Relaxed structures from a DFT study of an O vacancy holding one H in amorphous In-Zn oxide (In:Zn = 1:2)

They can include metastable forms and reference structures, such as a clean host or a free molecule. Learned potentials proposed many of the starting structures, and made any amorphous part.

A periodic cell (HIn24O83Zn48, charge -1), relaxed in HSE06:
156
Lattice="12.459 0 0 0 12.459 0 0 0 12.459" pbc="T T T"
O 5.75 1.391 0.023
Zn 1.68 4.008 0.175
In 12.294 6.743 0.155
In 5.399 3.569 0.254
Zn 1.466 10.788 0.258
O 8.053 12.019 0.27
Zn 11.969 1.909 0.36
Zn 8.36 2.143 0.409
O 10.217 3.044 0.646
Zn 2.905 1.588 0.702
O 8.241 6.879 0.807
Zn 8.091 9.006 0.806
Zn 4.677 9.429 0.799
O 7.387 3.818 0.997
In 9.249 4.954 1.004
O 12.071 11.072 1.011
Zn 11.359 9.321 1.095
In 10.002 12.115 1.145
O 2.773 9.721 1.339
O 5.032 11.313 1.336
O 1.31 2.499 1.389
O 11.255 5.5 1.396
Zn 6.609 0.141 1.542
In 6.156 6.773 1.523
O 9.548 9.982 1.548
O 6.353 8.832 1.765
O 3.896 6.961 1.905
O 0.209 8.021 1.857
O 11.487 0.947 2.029
O 8.747 1.302 2.173
Zn 2.184 8.126 2.284
O 5.011 3.781 2.423
O 3.526 1.18 2.605
In 3.27 11.509 2.567
In 10.374 2.612 2.763
In 0.414 11.993 2.786
Zn 3.703 5.203 2.857
Zn 6.949 4.136 2.956
O 1.753 4.913 3.043
Zn 12.22 5.107 2.998
O 9.101 4.487 3.128
In 1.665 2.697 3.403
O 6.874 6.134 3.358
Zn 9.237 10.017 3.424
O 6.442 0.599 3.495
Zn 6.227 9.433 3.579
Zn 11.707 8.172 3.673
O 12.068 3.292 3.834
Zn 8.783 6.467 3.814
O 9.938 11.798 3.756
In 4.936 2.13 3.933
H 5.179 10.748 3.93
O 12.153 10.139 4.023
O 9.68 8.169 4.12
In 8.431 0.668 4.241
O 2.033 8.11 4.261
O 0.937 0.926 4.528
O 12.085 6.432 4.471
Zn 1.791 6.179 4.586
O 7.667 10.223 4.603
O 2.965 10.78 4.629
O 3.912 5.726 4.734
O 9.739 2.215 4.879
O 3.141 2.892 4.851
O 6.683 3.402 4.915
Zn 5.699 6.33 4.91
O 5.509 8.297 4.995
Zn 3.679 8.838 4.951
Zn 1.275 9.859 5.047
Zn 8.656 3.825 5.069
Zn 11.081 11.266 5.218
Zn 2.648 0.247 5.28
In 6.046 11.672 5.379
O 4.629 0.781 5.641
O 8.974 5.676 5.643
In 11.838 2.041 5.674
Zn 8.738 9.04 5.779
Zn 3.444 4.405 6.049
O 7.725 0.235 6.193
In 11.008 5.926 6.166
O 1.796 5.632 6.516
O 11.503 0.091 6.604
O 11.457 3.946 6.636
O 10.136 10.128 6.562
Zn 6.169 4.022 6.787
O 6.144 6.025 6.824
O 3.531 8.546 6.963
O 1.051 9.655 6.974
In 5.661 8.416 7.125
O 5.418 10.63 7.148
O 2.624 12.307 7.216
Zn 0.92 4.136 7.341
In 1.659 7.594 7.322
O 7.816 8.264 7.266
O 0.809 2.19 7.358
O 11.906 7.4 7.381
O 4.426 3.517 7.524
Zn 3.244 10.472 7.48
Zn 0.736 0.167 7.595
In 4.139 1.401 7.605
Zn 7.681 1.572 7.64
In 8.066 6.192 7.607
Zn 11.66 9.395 7.559
O 7.875 3.618 7.937
In 9.737 11.688 7.912
Zn 10.059 3.554 8.02
O 9.932 5.544 8.159
O 9.4 1.155 8.415
O 6.038 1.024 8.615
Zn 6.281 11.533 8.651
Zn 11.179 6.695 9.11
O 11.157 10.622 9.132
O 8.098 10.962 9.138
O 1.693 4.196 9.182
O 5.854 8.5 9.197
Zn 8.011 9.004 9.158
O 1.515 7.646 9.352
O 3.288 1.694 9.478
O 9.787 8.062 9.523
O 3.147 10.588 9.5
O 0.739 0.354 9.581
In 0.608 2.432 9.562
O 10.979 2.977 9.59
O 7.387 6.166 9.748
In 3.77 3.724 9.815
Zn 1.77 9.365 9.959
In 7.78 4.109 10.121
O 3.742 5.787 10.111
Zn 2.61 12.431 10.11
Zn 1.642 5.909 10.196
Zn 9.872 1.461 10.288
Zn 4.732 9.711 10.268
In 5.489 6.799 10.397
Zn 6.269 1.544 10.532
O 5.798 3.527 10.51
Zn 11.092 9.231 10.496
O 12.041 5.94 10.637
O 5.726 11.364 10.646
Zn 11.987 11.741 10.633
O 8.159 2.186 10.906
Zn 11.147 4.223 11.101
In 8.939 7.151 11.224
O 0.495 10.062 11.15
Zn 7.637 11.01 11.167
O 9.328 5.058 11.298
O 7.836 9.013 11.33
O 0.307 3.112 11.522
O 10.831 0.453 11.645
O 4.451 8.325 11.652
O 3.422 3.248 12.066
O 10.798 8.144 12.067
Zn 4.687 12.205 12.083
O 2.714 12.351 12.096
O 5.438 5.77 12.347
O 1.756 5.941 12.291
Zn 3.549 6.624 12.423

A periodic cell (HIn24O83Zn48, charge +1), relaxed in r2SCAN:
156
Lattice="12.459 0 0 0 12.459 0 0 0 12.459" pbc="T T T"
Zn 3.529 6.688 0.037
O 8.101 12.213 0.009
In 12.314 6.808 0.142
In 5.386 3.632 0.216
Zn 1.722 4.004 0.161
Zn 8.326 2.194 0.312
Zn 12.033 1.929 0.36
Zn 1.817 10.917 0.413
O 10.178 3.036 0.618
Zn 4.867 9.495 0.723
Zn 2.996 1.562 0.766
O 8.271 6.926 0.803
Zn 8.23 9.056 0.833
Zn 11.683 9.553 0.862
In 9.945 12.238 0.944
O 7.374 3.833 0.995
In 9.238 4.979 0.979
O 5.423 11.343 1.113
O 0.147 11.152 1.348
O 1.36 2.46 1.375
O 11.229 5.573 1.368
O 9.746 10.155 1.434
Zn 6.794 0.295 1.469
In 6.176 6.839 1.531
O 3.068 9.938 1.592
O 0.316 8.113 1.811
O 6.474 8.881 1.807
O 11.383 0.99 1.956
O 3.908 7.015 1.976
O 8.658 1.214 2.154
Zn 2.275 8.287 2.29
O 4.936 3.773 2.428
O 3.549 0.962 2.629
In 10.27 2.625 2.747
In 4.169 11.413 2.832
Zn 6.925 4.114 2.925
Zn 3.667 5.245 2.874
Zn 12.112 5.073 2.951
O 9.12 4.474 3.122
O 1.713 4.923 3.069
In 12.318 11.999 3.151
O 6.941 6.091 3.305
Zn 9.301 10.071 3.302
In 1.554 2.741 3.38
O 6.413 0.578 3.486
Zn 11.67 8.18 3.522
Zn 6.116 9.501 3.627
O 11.992 3.297 3.82
Zn 8.838 6.483 3.756
In 4.926 2.142 3.913
O 10.158 11.79 3.876
O 9.668 8.227 4.003
O 12.207 10.036 4.164
In 8.45 0.552 4.253
O 2.039 8.02 4.252
O 0.806 0.897 4.439
O 11.944 6.436 4.41
O 7.716 10.322 4.462
Zn 1.471 6.143 4.578
O 2.696 11.046 4.579
O 4.06 5.73 4.765
O 9.674 2.188 4.871
O 3.026 2.792 4.855
O 6.631 3.47 4.896
Zn 5.985 6.154 4.962
Zn 3.767 7.713 4.969
O 5.628 8.188 4.976
Zn 8.611 3.829 5.082
Zn 1.363 9.651 5.126
H 3.457 10.742 5.097
Zn 2.581 0.576 5.291
Zn 11.101 11.025 5.429
In 6.021 11.669 5.372
O 4.641 0.827 5.639
O 8.93 5.708 5.612
In 11.733 2.002 5.705
Zn 8.689 9.064 5.684
Zn 3.405 4.382 6.012
O 7.735 0.171 6.214
In 10.961 5.915 6.185
O 1.776 5.598 6.45
O 11.432 3.926 6.624
O 11.5 0.012 6.651
O 10.095 9.988 6.691
Zn 6.149 3.98 6.845
O 6.14 5.98 6.888
O 3.515 8.416 6.899
O 1.092 9.613 7.05
In 5.641 8.448 7.107
O 5.324 10.629 7.134
O 7.787 8.297 7.194
O 2.624 12.276 7.157
O 0.815 2.14 7.272
Zn 0.893 4.093 7.307
O 11.933 7.34 7.42
In 1.675 7.509 7.446
O 4.375 3.503 7.493
Zn 3.103 10.385 7.521
Zn 0.752 0.118 7.597
In 4.13 1.366 7.626
Zn 7.692 1.559 7.617
In 8.072 6.237 7.611
Zn 11.688 9.315 7.651
O 7.876 3.588 7.88
In 9.741 11.677 7.945
Zn 10.053 3.496 8.026
O 9.916 5.504 8.17
O 9.438 1.187 8.378
O 6.043 1.039 8.601
Zn 6.248 11.534 8.603
O 1.666 4.217 9.131
Zn 11.156 6.655 9.145
Zn 7.959 9.005 9.102
O 8.08 10.956 9.083
O 5.858 8.528 9.201
O 11.211 10.589 9.189
O 3.197 1.715 9.462
O 1.478 7.662 9.465
O 9.706 8.014 9.46
O 3.068 10.548 9.511
O 0.769 0.314 9.568
In 0.678 2.403 9.562
O 11.039 2.965 9.578
In 3.771 3.74 9.761
O 7.369 6.203 9.753
O 3.703 5.803 10.038
In 7.804 4.139 10.053
Zn 2.642 12.41 10.113
Zn 1.63 5.88 10.231
Zn 1.711 9.347 10.16
Zn 4.689 9.726 10.245
Zn 9.933 1.454 10.264
In 5.442 6.805 10.379
Zn 6.321 1.594 10.485
O 5.806 3.571 10.46
Zn 10.846 9.267 10.473
O 5.711 11.364 10.554
O 12.038 5.938 10.662
Zn 12.119 11.673 10.68
O 8.211 2.221 10.813
Zn 11.154 4.212 11.094
Zn 7.615 11.019 11.091
In 8.874 7.15 11.204
O 9.341 5.067 11.273
O 7.894 9.077 11.36
O 0.333 3.131 11.526
O 0.604 10.129 11.453
O 10.948 0.441 11.606
O 4.407 8.364 11.671
O 3.429 3.225 12.05
Zn 4.805 12.303 12.005
O 10.825 8.256 12.057
O 2.855 12.403 12.081
O 1.778 5.941 12.313
O 5.399 5.824 12.361
O 5.839 1.489 12.453

A periodic cell (HIn24O83Zn48, charge +1), relaxed in HSE06:
156
Lattice="12.459 0 0 0 12.459 0 0 0 12.459" pbc="T T T"
Zn 3.534 6.674 0.028
O 8.097 12.214 0.001
Zn 1.716 3.991 0.145
In 5.384 3.632 0.208
In 12.308 6.804 0.154
Zn 8.309 2.209 0.314
Zn 12.025 1.92 0.362
Zn 1.835 10.925 0.431
O 10.168 3.039 0.621
Zn 4.866 9.471 0.732
Zn 2.997 1.56 0.775
O 8.277 6.915 0.803
Zn 8.245 9.042 0.839
Zn 11.701 9.562 0.878
In 9.925 12.246 0.937
O 7.361 3.846 0.993
In 9.234 4.974 0.98
O 5.428 11.324 1.106
O 1.359 2.456 1.382
O 11.228 5.557 1.355
O 9.745 10.175 1.441
O 0.176 11.149 1.383
Zn 6.783 0.29 1.462
In 6.183 6.826 1.52
O 3.083 9.929 1.604
O 0.315 8.103 1.818
O 6.477 8.856 1.805
O 11.364 0.979 1.95
O 3.912 6.999 1.961
O 8.662 1.217 2.148
Zn 2.28 8.281 2.3
O 4.927 3.761 2.42
O 3.567 0.934 2.623
In 10.265 2.62 2.738
In 4.192 11.401 2.829
Zn 6.909 4.115 2.921
Zn 3.661 5.241 2.878
Zn 12.099 5.082 2.958
O 9.126 4.474 3.107
O 1.702 4.922 3.083
In 12.298 12.009 3.156
O 6.936 6.092 3.294
Zn 9.308 10.087 3.314
In 1.527 2.753 3.379
O 6.422 0.604 3.469
Zn 11.67 8.19 3.537
Zn 6.13 9.478 3.633
O 11.975 3.294 3.81
Zn 8.831 6.491 3.755
In 4.914 2.13 3.89
O 10.147 11.81 3.888
O 9.668 8.237 4.003
In 8.443 0.577 4.245
O 12.193 10.057 4.181
O 2.046 8.018 4.26
O 0.785 0.908 4.433
O 11.941 6.44 4.421
O 7.715 10.315 4.466
Zn 1.465 6.146 4.587
O 2.687 11.052 4.575
O 3.017 2.788 4.821
O 4.06 5.727 4.763
O 9.679 2.195 4.861
O 6.639 3.467 4.882
Zn 5.983 6.155 4.961
Zn 3.765 7.699 5.002
O 5.63 8.179 4.994
Zn 8.614 3.843 5.052
Zn 1.364 9.659 5.111
H 3.463 10.75 5.061
Zn 2.584 0.578 5.267
In 6.007 11.683 5.343
Zn 11.085 11.059 5.442
O 4.641 0.841 5.623
O 8.943 5.717 5.606
In 11.721 2.012 5.707
Zn 8.691 9.083 5.697
Zn 3.415 4.367 5.997
O 7.701 0.197 6.168
In 10.957 5.928 6.185
O 1.79 5.605 6.461
O 11.422 3.944 6.619
O 11.508 0.031 6.662
O 10.11 9.992 6.706
Zn 6.169 3.961 6.84
O 6.163 5.944 6.878
O 3.526 8.415 6.912
O 1.107 9.592 7.039
In 5.645 8.496 7.099
O 5.338 10.649 7.122
O 2.629 12.301 7.145
O 7.781 8.293 7.196
O 0.777 2.168 7.282
Zn 0.886 4.113 7.315
O 11.948 7.325 7.423
O 4.385 3.487 7.474
In 1.691 7.511 7.453
Zn 3.088 10.401 7.521
Zn 0.766 0.161 7.598
In 4.166 1.359 7.612
Zn 7.729 1.529 7.616
In 8.061 6.244 7.602
Zn 11.709 9.299 7.64
O 7.902 3.569 7.899
Zn 10.04 3.547 8.025
In 9.785 11.632 8.002
O 9.902 5.54 8.152
O 9.439 1.112 8.412
O 6.068 1.033 8.588
Zn 6.277 11.536 8.598
O 1.66 4.193 9.148
Zn 11.152 6.656 9.147
Zn 7.948 8.982 9.116
O 8.094 10.926 9.089
O 5.844 8.509 9.187
O 11.247 10.564 9.207
O 3.29 1.693 9.457
O 1.49 7.659 9.46
O 9.705 8.007 9.49
O 3.058 10.55 9.508
O 0.776 0.357 9.576
In 0.61 2.426 9.558
O 10.997 2.983 9.58
In 3.766 3.721 9.758
O 7.358 6.203 9.751
O 3.708 5.776 10.038
In 7.787 4.146 10.055
Zn 2.648 12.43 10.114
Zn 1.628 5.878 10.237
Zn 1.708 9.345 10.167
Zn 4.684 9.72 10.231
Zn 9.908 1.458 10.278
In 5.429 6.795 10.366
Zn 6.314 1.611 10.472
O 5.799 3.582 10.459
Zn 10.843 9.253 10.493
O 5.709 11.352 10.542
O 12.028 5.943 10.672
Zn 12.143 11.685 10.682
O 8.198 2.243 10.816
Zn 11.137 4.223 11.11
Zn 7.601 11.003 11.096
In 8.861 7.139 11.209
O 9.315 5.07 11.277
O 7.901 9.062 11.37
O 0.311 3.126 11.525
O 0.618 10.143 11.466
O 10.941 0.429 11.607
O 4.408 8.355 11.657
Zn 4.819 12.292 12.006
O 3.432 3.228 12.054
O 10.839 8.258 12.083
O 2.869 12.405 12.082
O 1.768 5.941 12.313
O 5.834 1.495 12.444
O 5.411 5.825 12.353

A periodic cell (HIn24O83Zn48, charge +1), relaxed in r2SCAN:
156
Lattice="12.459 0 0 0 12.459 0 0 0 12.459" pbc="T T T"
Zn 3.524 6.7 0.015
O 8.204 12.213 0.002
Zn 1.716 4.028 0.145
In 12.303 6.787 0.132
In 5.378 3.619 0.2
Zn 8.397 2.149 0.306
Zn 12.039 1.955 0.403
Zn 1.701 10.885 0.367
O 10.184 3.003 0.659
Zn 4.847 9.523 0.731
Zn 2.96 1.593 0.774
O 8.238 6.902 0.808
Zn 8.204 9.029 0.847
Zn 11.596 9.477 0.94
O 7.367 3.752 0.985
In 9.209 4.942 0.987
In 10.063 12.201 1.032
O 5.342 11.377 1.244
Zn 6.81 0.301 1.269
O 11.186 5.573 1.343
O 0.017 11.129 1.311
O 1.358 2.538 1.398
O 9.708 10.113 1.445
In 6.143 6.852 1.534
O 2.996 9.898 1.502
O 0.28 8.07 1.827
O 6.443 8.9 1.818
O 11.501 0.985 2.027
O 3.893 7.039 1.955
O 8.726 1.137 2.193
Zn 2.232 8.254 2.264
O 4.918 3.843 2.394
O 3.533 1.03 2.615
In 10.277 2.571 2.792
In 3.853 11.384 2.841
Zn 6.913 4.119 2.908
Zn 12.064 5.125 2.936
Zn 3.629 5.285 2.875
O 1.671 5.007 3.043
O 9.068 4.439 3.126
In 0.109 11.95 3.187
O 6.412 0.822 3.257
O 6.915 6.098 3.3
Zn 9.387 10.052 3.332
H 5.882 0.011 3.356
In 1.479 2.83 3.416
Zn 11.645 8.173 3.579
Zn 6.18 9.556 3.624
O 11.92 3.395 3.842
Zn 8.81 6.45 3.77
In 4.796 2.277 3.912
O 10.199 11.789 3.854
O 9.607 8.2 4.041
O 2.126 11.284 4.065
O 2.047 8.069 4.24
O 12.126 9.974 4.186
In 8.452 0.434 4.272
O 11.925 6.445 4.429
O 7.748 10.434 4.424
O 0.737 1.065 4.508
Zn 1.46 6.192 4.573
O 3.002 2.978 4.83
O 4.044 5.818 4.754
O 9.628 2.139 4.911
O 6.565 3.486 4.885
Zn 3.779 7.805 4.946
Zn 5.967 6.194 4.95
O 5.65 8.262 4.98
Zn 1.414 9.756 5.05
Zn 8.567 3.782 5.08
Zn 2.499 0.423 5.206
Zn 11.108 11.064 5.421
O 4.526 0.845 5.547
In 5.806 11.571 5.497
O 8.903 5.661 5.619
In 11.692 2.009 5.746
Zn 8.662 9.099 5.681
Zn 3.408 4.487 6.033
O 7.505 0.237 6.121
In 10.938 5.898 6.183
O 1.746 5.618 6.446
O 11.492 0.011 6.688
O 11.421 3.924 6.656
O 10.07 10.022 6.682
Zn 6.134 3.993 6.838
O 6.12 6.01 6.882
O 3.521 8.397 6.904
O 1.104 9.621 6.977
In 5.632 8.391 7.14
O 2.604 12.238 7.09
O 7.783 8.304 7.194
O 0.796 2.145 7.332
Zn 0.899 4.093 7.308
O 5.284 10.591 7.264
O 11.906 7.354 7.395
In 1.649 7.533 7.405
O 4.356 3.527 7.483
Zn 3.11 10.364 7.494
Zn 0.757 0.122 7.604
In 4.057 1.394 7.561
Zn 7.641 1.539 7.589
In 8.064 6.237 7.607
Zn 11.69 9.327 7.584
O 7.854 3.58 7.873
Zn 10.021 3.504 8.035
In 9.783 11.653 8.012
O 9.904 5.51 8.175
O 9.373 1.154 8.373
O 5.978 1.03 8.572
Zn 6.238 11.545 8.685
O 1.661 4.222 9.137
Zn 11.153 6.674 9.127
Zn 7.968 8.996 9.116
O 8.076 10.95 9.105
O 5.869 8.51 9.222
O 11.249 10.567 9.175
O 3.19 1.709 9.433
O 1.451 7.677 9.428
O 9.716 8.031 9.481
O 3.083 10.563 9.505
O 0.771 0.309 9.575
In 0.652 2.405 9.566
O 10.998 2.942 9.581
O 7.379 6.192 9.748
In 3.753 3.743 9.757
O 3.704 5.815 10.04
In 7.798 4.128 10.057
Zn 1.719 9.364 10.111
Zn 2.641 12.422 10.122
Zn 1.629 5.902 10.204
Zn 4.694 9.716 10.247
Zn 9.902 1.432 10.273
O 5.792 3.58 10.448
In 5.458 6.791 10.397
Zn 6.276 1.596 10.45
Zn 10.95 9.233 10.478
O 12.032 5.938 10.639
O 5.718 11.344 10.636
Zn 12.102 11.689 10.684
O 8.18 2.203 10.811
Zn 11.147 4.217 11.073
Zn 7.652 11.001 11.118
In 8.892 7.147 11.219
O 9.332 5.048 11.286
O 7.865 9.054 11.377
O 0.551 10.088 11.391
O 0.314 3.137 11.526
O 10.948 0.449 11.623
O 4.426 8.366 11.682
O 3.415 3.226 12.026
O 10.806 8.22 12.063
Zn 4.725 12.255 12.053
O 2.783 12.398 12.107
O 1.772 5.959 12.289
O 5.775 1.453 12.383
O 5.397 5.814 12.365

A periodic cell (HIn24O83Zn48, charge +1), relaxed in HSE06:
156
Lattice="12.459 0 0 0 12.459 0 0 0 12.459" pbc="T T T"
Zn 3.529 6.681 0.003
Zn 1.705 4.014 0.132
In 12.294 6.787 0.139
In 5.377 3.619 0.196
Zn 8.376 2.162 0.302
Zn 12.023 1.948 0.405
Zn 1.733 10.89 0.378
O 10.166 2.995 0.673
Zn 2.961 1.591 0.783
O 8.249 6.889 0.805
Zn 8.233 9.013 0.848
Zn 4.848 9.5 0.751
Zn 11.624 9.498 0.937
O 7.356 3.765 0.98
In 9.209 4.932 0.986
In 10.035 12.214 1.023
Zn 6.802 0.294 1.275
O 11.187 5.554 1.325
O 0.066 11.132 1.332
O 5.346 11.364 1.257
O 1.35 2.526 1.401
O 9.721 10.134 1.446
In 6.153 6.842 1.52
O 3.016 9.893 1.528
O 0.278 8.066 1.825
O 6.456 8.877 1.812
O 3.898 7.023 1.938
O 11.475 0.966 2.024
O 8.715 1.129 2.197
Zn 2.235 8.246 2.269
O 4.913 3.833 2.388
O 3.551 1.015 2.613
In 10.266 2.556 2.789
Zn 6.901 4.123 2.902
Zn 12.05 5.127 2.938
Zn 3.624 5.281 2.877
In 3.862 11.383 2.856
O 9.07 4.437 3.112
O 1.661 5.002 3.05
In 0.108 11.958 3.188
O 6.41 0.838 3.261
O 6.912 6.103 3.287
Zn 9.398 10.071 3.336
H 5.889 0.028 3.354
In 1.455 2.838 3.41
Zn 11.647 8.183 3.585
Zn 6.215 9.524 3.627
O 11.903 3.386 3.824
Zn 8.804 6.458 3.767
In 4.785 2.274 3.9
O 10.186 11.807 3.877
O 9.611 8.21 4.035
O 2.125 11.302 4.062
O 2.051 8.066 4.243
O 12.118 9.997 4.19
In 8.447 0.445 4.275
O 11.919 6.446 4.431
O 7.755 10.425 4.428
O 0.718 1.075 4.503
Zn 1.451 6.192 4.576
O 2.991 2.977 4.797
O 4.045 5.812 4.752
O 9.629 2.143 4.906
O 6.564 3.497 4.877
Zn 5.965 6.192 4.945
Zn 3.777 7.788 4.97
O 5.649 8.254 4.989
Zn 1.413 9.762 5.03
Zn 8.566 3.794 5.054
Zn 2.497 0.438 5.2
Zn 11.101 11.091 5.431
O 4.521 0.867 5.55
In 5.779 11.587 5.481
O 8.915 5.672 5.613
In 11.684 2.014 5.747
Zn 8.671 9.112 5.689
Zn 3.407 4.473 6.02
O 7.472 0.252 6.088
In 10.935 5.907 6.179
O 1.753 5.624 6.452
O 11.413 3.937 6.643
O 11.498 0.026 6.699
O 10.088 10.024 6.693
Zn 6.145 3.99 6.84
O 6.139 5.998 6.875
O 3.532 8.393 6.911
O 1.12 9.606 6.964
In 5.637 8.416 7.132
O 2.61 12.259 7.089
O 7.781 8.301 7.195
O 5.291 10.6 7.25
O 0.765 2.168 7.34
Zn 0.889 4.11 7.319
O 11.919 7.343 7.39
In 1.664 7.535 7.404
O 4.361 3.521 7.472
Zn 3.107 10.377 7.501
Zn 0.767 0.157 7.61
In 4.088 1.393 7.562
Zn 7.666 1.512 7.591
In 8.059 6.247 7.599
Zn 11.711 9.318 7.573
O 7.869 3.566 7.888
Zn 10.011 3.543 8.029
In 9.807 11.617 8.043
O 9.893 5.538 8.154
O 9.371 1.091 8.396
O 5.996 1.021 8.567
Zn 6.254 11.539 8.682
Zn 11.149 6.677 9.119
Zn 7.956 8.977 9.128
O 8.085 10.925 9.107
O 1.655 4.205 9.154
O 5.855 8.492 9.21
O 11.271 10.55 9.188
O 3.252 1.699 9.43
O 1.47 7.673 9.416
O 9.711 8.018 9.501
O 3.073 10.56 9.506
O 0.775 0.346 9.586
In 0.603 2.423 9.564
O 10.97 2.956 9.574
O 7.37 6.189 9.745
In 3.746 3.731 9.762
In 7.779 4.134 10.057
O 3.71 5.792 10.057
Zn 1.708 9.36 10.114
Zn 2.643 12.436 10.124
Zn 1.626 5.903 10.211
Zn 4.688 9.706 10.241
Zn 9.885 1.436 10.276
Zn 6.273 1.608 10.445
O 5.784 3.585 10.449
In 5.451 6.784 10.388
Zn 10.927 9.227 10.49
O 12.022 5.951 10.642
O 5.715 11.329 10.63
Zn 12.12 11.696 10.688
O 8.172 2.224 10.807
Zn 11.137 4.233 11.069
Zn 7.643 10.989 11.119
In 8.887 7.134 11.223
O 9.312 5.046 11.287
O 7.883 9.043 11.382
O 0.567 10.101 11.405
O 0.29 3.133 11.524
O 10.937 0.437 11.623
O 4.431 8.358 11.677
O 3.418 3.231 12.035
O 10.813 8.224 12.079
Zn 4.748 12.245 12.064
O 2.807 12.4 12.105
O 1.759 5.958 12.29
O 5.779 1.458 12.383
O 5.413 5.813 12.357
O 8.193 12.217 12.454

A periodic cell (HIn24O83Zn48, charge +1), relaxed in r2SCAN:
156
Lattice="12.459 0 0 0 12.459 0 0 0 12.459" pbc="T T T"
In 12.251 6.798 0.132
O 8 12.251 0.069
In 5.325 3.651 0.214
Zn 1.621 4.069 0.18
Zn 1.845 10.912 0.256
Zn 7.978 1.992 0.354
Zn 11.914 1.989 0.368
Zn 2.883 1.648 0.636
O 10.014 2.859 0.661
O 8.325 6.879 0.822
Zn 4.851 9.429 0.777
Zn 11.797 9.606 0.811
In 9.229 4.848 0.932
Zn 8.349 9.056 0.866
In 9.885 12.263 0.928
O 7.318 3.827 1.001
O 1.259 2.487 1.347
O 11.26 5.399 1.264
O 9.958 10.176 1.338
O 5.279 11.309 1.327
O 0.362 11.15 1.412
In 6.215 6.756 1.476
O 3.005 9.822 1.476
O 0.266 8.089 1.795
O 6.478 8.794 1.763
O 3.888 6.973 1.93
Zn 6.968 12.156 1.877
O 11.327 0.929 1.971
Zn 2.226 8.179 2.235
O 8.541 1.139 2.306
O 4.928 3.767 2.435
H 7.84 10.756 2.391
O 3.437 1.126 2.56
In 3.634 11.524 2.593
In 10.194 2.557 2.776
Zn 6.904 4.114 2.933
Zn 12.085 4.997 2.916
Zn 3.643 5.228 2.878
O 1.68 4.904 3.044
O 9.112 4.473 3.116
Zn 9.219 10.168 3.221
In 12.296 11.981 3.155
O 6.935 6.115 3.312
In 1.595 2.679 3.362
Zn 11.667 8.246 3.536
Zn 6.536 9.185 3.607
O 6.306 0.377 3.713
Zn 8.857 6.493 3.722
O 11.99 3.213 3.793
In 4.904 2.119 3.935
O 9.564 8.339 3.959
O 10.126 11.742 3.968
O 2.002 8.014 4.212
O 12.278 10.048 4.196
O 11.856 6.436 4.323
In 8.443 0.529 4.381
O 0.865 0.841 4.452
Zn 1.406 6.15 4.521
O 3.028 10.996 4.476
O 4.045 5.778 4.745
O 3.07 2.887 4.812
O 7.471 10.333 4.796
O 9.662 2.195 4.914
O 6.625 3.431 4.893
Zn 3.733 7.76 4.932
O 5.587 8.222 4.949
Zn 5.954 6.174 4.954
Zn 1.579 9.789 5.01
Zn 8.605 3.846 5.076
Zn 2.605 0.301 5.284
Zn 11.172 11.011 5.465
O 8.92 5.733 5.586
In 6.016 11.738 5.602
O 4.583 0.845 5.694
In 11.771 2.01 5.691
Zn 8.71 9.092 5.729
Zn 3.374 4.436 5.982
In 10.956 5.922 6.152
O 7.8 0.191 6.361
O 1.719 5.626 6.401
O 11.435 3.937 6.594
O 11.489 0.047 6.66
O 10.094 10.021 6.708
Zn 6.115 3.993 6.832
O 6.134 5.992 6.873
O 3.529 8.4 6.884
O 1.122 9.657 6.944
In 5.642 8.456 7.096
O 7.776 8.286 7.205
O 5.283 10.635 7.231
O 2.582 12.271 7.198
O 0.833 2.164 7.29
Zn 0.878 4.119 7.307
O 11.903 7.401 7.342
In 1.647 7.556 7.356
O 4.329 3.563 7.491
Zn 3.131 10.388 7.473
Zn 0.72 0.142 7.629
In 4.006 1.444 7.619
In 8.07 6.23 7.608
Zn 11.73 9.383 7.62
Zn 7.662 1.615 7.718
O 7.847 3.632 7.883
In 9.673 11.724 7.916
Zn 10.053 3.499 7.997
O 9.93 5.514 8.137
O 9.42 1.222 8.424
O 5.949 1.05 8.585
Zn 6.199 11.555 8.717
O 1.639 4.271 9.128
Zn 11.15 6.729 9.076
Zn 7.942 9.015 9.104
O 8.05 10.972 9.115
O 5.857 8.555 9.201
O 11.19 10.615 9.166
O 1.416 7.72 9.376
O 9.672 8.028 9.444
O 3.134 1.778 9.487
O 11.047 2.968 9.538
O 3.06 10.563 9.508
O 0.785 0.325 9.605
In 0.696 2.421 9.572
In 3.724 3.823 9.751
O 7.381 6.222 9.758
In 7.78 4.156 10.072
O 3.663 5.886 10.063
Zn 1.653 9.394 10.084
Zn 2.677 12.426 10.116
Zn 1.597 5.963 10.198
Zn 9.889 1.525 10.308
Zn 4.657 9.723 10.27
Zn 6.218 1.678 10.421
O 5.749 3.655 10.417
In 5.452 6.822 10.357
Zn 10.814 9.284 10.448
O 12.026 6.006 10.595
Zn 12.053 11.71 10.645
O 5.696 11.334 10.658
O 8.136 2.235 10.804
Zn 11.177 4.286 10.965
Zn 7.625 11.016 11.124
O 9.358 5.053 11.25
In 8.91 7.151 11.219
O 7.938 9.093 11.413
O 0.546 10.143 11.419
O 0.268 3.168 11.517
O 10.897 0.449 11.604
O 4.438 8.353 11.674
O 3.352 3.312 12.035
O 10.809 8.241 12.016
Zn 4.942 12.345 12.149
O 2.948 12.41 12.091
O 5.398 5.81 12.316
O 1.732 5.989 12.288
O 5.832 1.579 12.363
Zn 3.517 6.675 12.443
